Relaxed structures: Ba3In2O5Se

In Ba3In2O5Se, every In atom was replaced by Tl or Bi. Each began in the structure of Ba3In2O5Se, and the atoms and the lattice relaxed within its symmetry.

Ba3Tl2O5Se (P4/mmm), unstable to distortion according to a learned potential, relaxed in PBEsol:
{"group": "P4/mmm", "cell": {"a": 4.349, "c": 11.455}, "sites": [["Ba", "1a", 0, 0, 0], ["Ba", "2g", 0, 0, 0.3453], ["O", "1c", 0.5, 0.5, 0], ["O", "4i", 0, 0.5, 0.2077], ["Se", "1d", 0.5, 0.5, 0.5], ["Tl", "2h", 0.5, 0.5, 0.1893]]}

Ba3Bi2O5Se (P4/mmm), unstable to distortion according to a learned potential, relaxed in PBEsol:
{"group": "P4/mmm", "cell": {"a": 4.529, "c": 11.228}, "sites": [["Ba", "1a", 0, 0, 0], ["Ba", "2g", 0, 0, 0.3354], ["Bi", "2h", 0.5, 0.5, 0.1913], ["O", "1c", 0.5, 0.5, 0], ["O", "4i", 0, 0.5, 0.1909], ["Se", "1d", 0.5, 0.5, 0.5]]}

Ba3Bi2O5Se (P4/mmm), held on the lattice of Ba3In2O5Se, relaxed in r2SCAN:
{"group": "P4/mmm", "cell": {"a": 4.224, "c": 11.702}, "sites": [["Ba", "1a", 0, 0, 0], ["Ba", "2g", 0, 0, 0.3375], ["Bi", "2h", 0.5, 0.5, 0.1857], ["O", "1c", 0.5, 0.5, 0], ["O", "4i", 0, 0.5, 0.1701], ["Se", "1d", 0.5, 0.5, 0.5]]}

Ba3Bi2O5Se (P4/mmm), held on the lattice of Ba3In2O5Se, relaxed in PBEsol:
{"group": "P4/mmm", "cell": {"a": 4.209, "c": 11.502}, "sites": [["Ba", "1a", 0, 0, 0], ["Ba", "2g", 0, 0, 0.3388], ["Bi", "2h", 0.5, 0.5, 0.1893], ["O", "1c", 0.5, 0.5, 0], ["O", "4i", 0, 0.5, 0.1727], ["Se", "1d", 0.5, 0.5, 0.5]]}
